Relaxed structures from a DFT study of Zr on Al's site next to interstitial H in Al2O3 (R-3c)

They can include metastable forms, forms that only their symmetry keeps from distorting, and reference structures, such as a clean host or a free molecule. Many lattices were held, and may come from another functional. Learned potentials proposed many of the starting structures, and made any amorphous part.

A supercell with the defect (75 Al, 1 H, 114 O and 1 Zr atoms), relaxed in r2SCAN:
191
Lattice="4.7596 10.9917 -4.3321 7.1393 -9.6178 -4.3321 -11.8989 -1.374 -4.3321" pbc="T T T"
Al 0.001 -0.002 -11.064
Al 0.007 -2.75 -10.579
Al -2.375 1.368 -10.585
Al 2.374 1.368 -10.579
O -3.095 -5.389 -9.751
O -3.104 -2.862 -9.751
O -0.919 4.115 -9.751
O -0.921 -4.122 -9.747
O 1.653 -2.857 -9.735
O -0.725 -1.265 -9.745
O 4.027 -1.262 -9.735
O -3.291 -0.002 -9.743
O 1.459 -0.003 -9.735
O 6.215 0.002 -9.745
O -0.73 1.259 -9.745
O 4.026 1.261 -9.745
O -3.104 2.85 -9.74
O 1.65 2.859 -9.747
O -3.098 5.366 -9.73
Al -4.73 -5.518 -8.91
Al 0.002 -5.496 -8.909
Al -2.371 -1.382 -8.908
Al 2.38 -1.374 -8.855
Al 7.138 -1.372 -8.909
Al -4.753 2.735 -8.897
Al -0.001 2.746 -8.909
Al 4.749 2.744 -8.909
Al -2.365 6.865 -8.888
Al -4.764 -8.248 -8.419
Al -2.376 -4.126 -8.427
Al 2.378 -4.119 -8.417
Al -4.723 0.009 -8.423
Al 0.003 0 -8.417
Al 4.758 -0.003 -8.417
Al 9.516 0 -8.42
Al -2.379 4.119 -8.42
Al 2.373 4.12 -8.427
Al -4.76 8.244 -8.406
O -3.843 -9.609 -7.565
O -6.411 -8.362 -7.579
O -1.651 -8.356 -7.579
O -4.02 -6.769 -7.587
O 0.725 -6.761 -7.579
O -6.188 -5.522 -7.589
O -1.463 -5.503 -7.585
O 3.3 -5.498 -7.582
O -4.025 -4.239 -7.583
O 0.716 -4.247 -7.594
O 5.493 -4.231 -7.592
O -6.422 -2.634 -7.577
O -1.652 -2.642 -7.592
O 3.104 -2.641 -7.565
O 7.877 -2.638 -7.585
O -3.831 -1.383 -7.583
O 0.92 -1.368 -7.565
O 5.699 -1.378 -7.594
O 10.441 -1.373 -7.579
O -6.338 -0.081 -7.568
O -1.652 -0.109 -7.582
O 3.115 -0.113 -7.565
O 7.873 -0.113 -7.58
O -4.016 1.495 -7.581
O 0.723 1.503 -7.594
O 5.491 1.485 -7.582
O 10.251 1.483 -7.578
O 8.062 2.73 -7.582
O -6.211 2.751 -7.579
O -1.458 2.753 -7.579
O 3.297 2.751 -7.592
O -4.03 4.014 -7.578
O 0.725 4.018 -7.584
O 5.478 4.009 -7.583
O -6.416 5.599 -7.565
O -1.652 5.607 -7.579
O 3.101 5.605 -7.583
O -3.833 6.873 -7.575
O 0.908 6.866 -7.587
O -6.41 8.127 -7.575
O -1.641 8.132 -7.565
O -4.036 9.731 -7.575
Al 0 -2.752 -6.767
Al 4.763 -2.746 -6.767
Al 2.377 1.376 -6.768
Al -7.133 -6.884 -6.741
Al -2.379 -6.876 -6.74
Al 2.373 -6.868 -6.739
Al -4.754 -2.759 -6.74
Al 9.524 -2.744 -6.74
Al -7.13 1.387 -6.741
Al -2.375 1.378 -6.739
Al 7.141 1.367 -6.739
Al -4.759 5.498 -6.732
Al -0.006 5.499 -6.74
Al 4.748 5.497 -6.74
Al -2.383 9.618 -6.732
Al 2.373 -9.619 -6.253
Al -4.762 -5.505 -6.263
Al -0.011 -5.501 -6.265
Al 4.765 -5.505 -6.267
Al -2.391 -1.374 -6.267
Al 7.15 -1.381 -6.265
Al -9.511 2.75 -6.263
Al -4.757 2.754 -6.253
Al 0 2.76 -6.264
Al 4.765 2.757 -6.267
Al 2.373 6.876 -6.262
Al -7.074 -1.318 -6.231
Al 7.155 6.785 -6.231
Al -2.382 6.877 -6.246
Al 2.38 -1.374 -6.125
O 1.408 -2.845 -5.458
O 4.139 -1.48 -5.457
O 1.592 0.203 -5.458
O 4.02 -9.728 -5.408
O 1.643 -8.14 -5.411
O 6.39 -8.113 -5.406
O -0.927 -6.872 -5.419
O 3.833 -6.876 -5.42
O -3.12 -5.617 -5.419
O 1.641 -5.63 -5.418
O 6.416 -5.612 -5.42
O -5.489 -4.013 -5.42
O -0.769 -4.031 -5.422
O 4.044 -4.025 -5.439
O -3.308 -2.751 -5.42
O 6.255 -2.772 -5.422
O -7.995 -2.707 -5.365
O -5.462 -1.478 -5.406
O -0.749 -1.49 -5.439
O -10.317 -1.448 -5.366
O -7.858 0.13 -5.398
O -3.113 0.119 -5.421
O 6.435 0.114 -5.418
O -10.439 1.375 -5.42
O -5.676 1.382 -5.408
O -0.937 1.394 -5.418
O 3.843 1.393 -5.44
O -7.864 2.643 -5.419
O -3.112 2.647 -5.411
O 6.418 2.636 -5.42
O 1.653 2.682 -5.422
O -5.486 4.234 -5.413
O -0.729 4.239 -5.419
O 4.031 4.24 -5.42
O -3.301 5.5 -5.413
O 1.455 5.51 -5.418
O 6.211 5.469 -5.406
O -0.73 6.76 -5.415
O 4.028 6.76 -5.42
O 6.412 8.277 -5.365
O 1.643 8.356 -5.418
O 3.816 9.617 -5.398
Al 4.745 -8.243 -4.565
Al 2.392 -4.177 -4.589
Al -2.414 -4.136 -4.577
Al -9.523 0.015 -4.556
Al -4.752 0.012 -4.565
Al -0.054 0.017 -4.589
Al 4.801 0.038 -4.589
Al -2.378 4.133 -4.577
Al 2.384 4.159 -4.578
Al 4.748 8.233 -4.555
H 2.38 -1.374 -4.336
Al 2.369 -6.906 -4.091
Al -0.069 -2.796 -4.14
Al 4.835 -2.783 -4.14
Al -4.761 -2.742 -4.087
Al -7.138 1.376 -4.088
Al -2.406 1.401 -4.091
Al 2.372 1.457 -4.14
Al 0.001 5.502 -4.095
Al 4.765 5.494 -4.087
O -1.688 -2.872 -3.257
O -1.647 2.869 -3.251
O 3.116 2.898 -3.257
O 0.923 4.13 -3.251
O 3.112 5.399 -3.255
O 3.099 -5.463 -3.236
O 0.929 -4.113 -3.245
O 3.244 -3.086 -3.247
O -4.036 -1.259 -3.247
O 0.464 -1.267 -3.247
O -6.221 -0.001 -3.246
O -1.521 0.047 -3.236
O 3.43 0.231 -3.247
O -4.046 1.27 -3.249
O 0.732 1.251 -3.245
Zr 2.379 -1.374 -2.607
Al -2.396 -1.372 -2.409
Al 0.006 2.758 -2.408
Al -0.082 0.029 -1.899
